Relaxed structures: Pm-3m NbO(110) on Cmcm YGe(010)

2 cells of NbO(110) on 3 of YGe(010), with [001] along [100]; the film is strained by +1.6% and −0.6% in the plane and +0.1% along its normal. The learned potential PET-MAD placed the film on the substrate, for up to three pairs of terminations. DFT then relaxed up to 6 Å on each side of the interface, with the rest of the substrate held and the rest of the film rigid, and the same atoms of each slab alone.

The interface (18 Ge, 24 Nb, 24 O and 18 Y atoms), relaxed in r2SCAN+rVV10:
84
Lattice="0 4.2763 0 -11.8267 0 0 0 0 40.96" pbc="T T F"
Y -10.849 0.006 6.816
Y -6.907 0.006 6.816
Y -2.965 0.006 6.816
Ge -8.877 2.143 7.254
Ge -4.935 2.143 7.254
Ge -0.993 2.143 7.254
Ge -10.846 2.14 9.107
Ge -6.904 2.14 9.107
Ge -2.961 2.14 9.107
Y -8.873 0.001 9.692
Y -4.931 0.001 9.692
Y -0.989 0.001 9.692
Y -10.841 2.138 12.069
Y -6.899 2.138 12.069
Y -2.957 2.138 12.069
Ge -8.87 0 12.643
Ge -4.928 0 12.643
Ge -0.986 0 12.643
Ge -10.841 0 14.452
Ge -6.899 0 14.452
Ge -2.957 0 14.452
Y -8.87 2.138 15.027
Y -4.928 2.138 15.027
Y -0.986 2.138 15.027
Y -10.851 0 17.348
Y -6.879 0 17.441
Y -2.879 0 17.47
Ge -4.879 2.138 17.937
Ge -8.915 2.139 17.958
Ge -0.869 2.139 18.083
Ge -6.955 2.138 19.728
Ge -2.88 2.138 19.732
Y -8.991 0 20.223
Y -4.925 0.001 20.58
Y -0.829 4.274 20.629
Ge -10.496 2.134 21.957
O -7.834 4.274 22.24
Nb -7.84 2.138 22.27
O -2.235 4.272 22.294
Nb -2.572 2.134 22.356
Nb -9.525 4.269 23.555
O -0.96 2.131 23.71
O -6.646 2.129 23.832
Nb -3.685 4.27 23.803
Nb -11.172 2.137 24.926
O -11.119 4.274 25.029
O -5.267 4.276 25.112
Nb -8.224 2.136 25.157
Nb -5.211 2.139 25.161
Nb -2.273 2.137 25.195
O -8.197 4.274 25.157
O -2.262 4.274 25.24
O -9.696 2.13 26.611
Nb -6.686 4.264 26.643
Nb -0.689 4.265 26.604
O -3.736 2.127 26.694
O -11.119 0.004 28.117
O -5.206 0.004 28.117
Nb -11.119 2.143 28.125
Nb -8.142 2.137 28.095
Nb -5.206 2.143 28.125
Nb -2.229 2.137 28.095
O -8.164 4.276 28.115
O -2.251 4.276 28.115
O -6.727 2.132 29.618
O -0.813 2.132 29.618
Nb -9.607 4.248 29.595
Nb -3.693 4.248 29.595
O -11.197 0 30.943
O -5.284 0 30.943
Nb -11.185 2.139 31.12
Nb -5.272 2.139 31.12
Nb -8.237 2.147 31.169
Nb -2.324 2.147 31.169
O -8.316 0.009 31.278
O -2.402 0.009 31.278
Nb -6.594 4.264 32.422
Nb -0.68 4.264 32.422
O -9.688 2.139 32.612
O -3.775 2.139 32.612
Nb -11.266 2.142 33.754
Nb -5.353 2.142 33.754
O -11.497 4.276 34.168
O -5.583 4.276 34.168

The strained slab of Pm-3m NbO(110) alone (24 Nb and 24 O atoms), relaxed in r2SCAN+rVV10:
48
Lattice="0 4.2763 0 -11.8267 0 0 0 0 25.6" pbc="T T F"
O -8.49 4.271 6.775
O -2.577 4.271 6.775
Nb -8.291 2.134 7.153
Nb -2.377 2.134 7.153
O -6.719 2.132 8.296
O -0.806 2.132 8.296
Nb -9.534 4.269 8.502
Nb -3.621 4.27 8.502
O -11.206 0 9.702
O -5.293 0 9.702
Nb -11.127 2.137 9.74
Nb -5.214 2.137 9.74
Nb -8.182 2.135 9.812
Nb -2.268 2.135 9.812
O -8.138 4.273 9.922
O -2.225 4.273 9.922
O -9.611 2.13 11.324
O -3.698 2.13 11.325
Nb -6.596 4.26 11.342
Nb -0.683 4.259 11.342
O -11.064 0.002 12.8
O -5.15 0.002 12.8
Nb -11.063 2.142 12.808
Nb -8.087 2.135 12.778
Nb -5.15 2.142 12.808
Nb -2.173 2.135 12.778
O -8.109 4.274 12.798
O -2.195 4.274 12.798
O -6.671 2.131 14.301
O -0.758 2.131 14.301
Nb -9.551 4.246 14.279
Nb -3.638 4.246 14.279
O -11.141 4.275 15.626
O -5.228 4.275 15.626
Nb -11.13 2.137 15.803
Nb -5.217 2.137 15.803
Nb -8.181 2.146 15.852
Nb -2.268 2.146 15.852
O -8.26 0.008 15.961
O -2.347 0.008 15.961
Nb -6.538 4.262 17.105
Nb -0.625 4.262 17.105
O -9.632 2.137 17.295
O -3.719 2.137 17.295
Nb -11.211 2.14 18.437
Nb -5.297 2.14 18.437
O -11.441 4.274 18.851
O -5.528 4.274 18.851

The interface (18 Ge, 24 Nb, 24 O and 18 Y atoms), relaxed in r2SCAN+rVV10:
84
Lattice="0 4.2763 0 -11.8267 0 0 0 0 40.96" pbc="T T F"
Ge -10.847 4.275 6.522
Ge -6.905 4.275 6.522
Ge -2.963 4.275 6.522
Y -8.877 2.137 6.751
Y -4.934 2.137 6.751
Y -0.992 2.137 6.751
Y -10.842 4.274 9.342
Y -6.9 4.274 9.342
Y -2.958 4.274 9.342
Ge -8.871 2.138 9.961
Ge -4.928 2.138 9.961
Ge -0.986 2.138 9.961
Ge -10.841 2.138 11.732
Ge -6.899 2.138 11.732
Ge -2.957 2.138 11.732
Y -8.87 0 12.307
Y -4.928 0 12.307
Y -0.986 0 12.307
Y -10.841 2.138 14.691
Y -6.899 2.138 14.691
Y -2.957 2.138 14.691
Ge -8.87 0 15.265
Ge -4.928 0 15.265
Ge -0.986 0 15.265
Ge -10.824 0 17.068
Ge -6.849 0 17.1
Ge -2.999 0 17.074
Y -8.842 2.138 17.582
Y -1 2.138 17.562
Y -4.927 2.138 17.756
Y -10.819 0 20.152
Y -2.933 0 20.263
Ge -8.844 2.138 20.349
Ge -0.934 2.138 20.285
Y -6.797 4.276 20.413
Ge -4.834 2.139 21.15
O -2.224 0 22.448
O -7.617 4.276 22.587
Nb -7.628 2.138 22.685
Nb -2.07 2.138 22.676
O -0.456 2.134 23.976
O -6.256 2.135 24.147
Nb -9.054 4.272 24.059
Nb -3.301 4.272 24.141
O -10.747 0.002 25.325
O -4.89 0.002 25.433
Nb -10.78 2.14 25.378
O -1.859 0.001 25.548
Nb -7.804 2.14 25.498
Nb -4.828 2.141 25.515
Nb -1.885 2.14 25.461
O -7.765 0.001 25.578
O -9.261 2.132 26.976
O -3.301 2.131 27.015
Nb -6.232 4.267 27.014
Nb -0.294 4.267 26.95
Nb -7.714 2.14 28.436
Nb -1.8 2.14 28.436
O -10.691 0.007 28.458
O -7.736 0.002 28.456
O -4.777 0.007 28.458
O -1.822 0.002 28.456
Nb -10.691 2.146 28.467
Nb -4.777 2.146 28.467
Nb -9.178 4.251 29.937
Nb -3.265 4.251 29.937
O -6.298 2.135 29.959
O -0.385 2.135 29.959
O -10.768 0.003 31.285
O -4.855 0.003 31.285
Nb -10.757 2.142 31.461
Nb -4.844 2.142 31.461
Nb -7.809 2.151 31.51
Nb -1.895 2.151 31.51
O -7.887 0.012 31.619
O -1.974 0.012 31.619
Nb -6.165 4.267 32.763
Nb -0.252 4.267 32.763
O -9.259 2.142 32.953
O -3.346 2.142 32.953
Nb -10.838 2.145 34.095
Nb -4.925 2.145 34.095
O -11.068 0.002 34.509
O -5.155 0.002 34.509
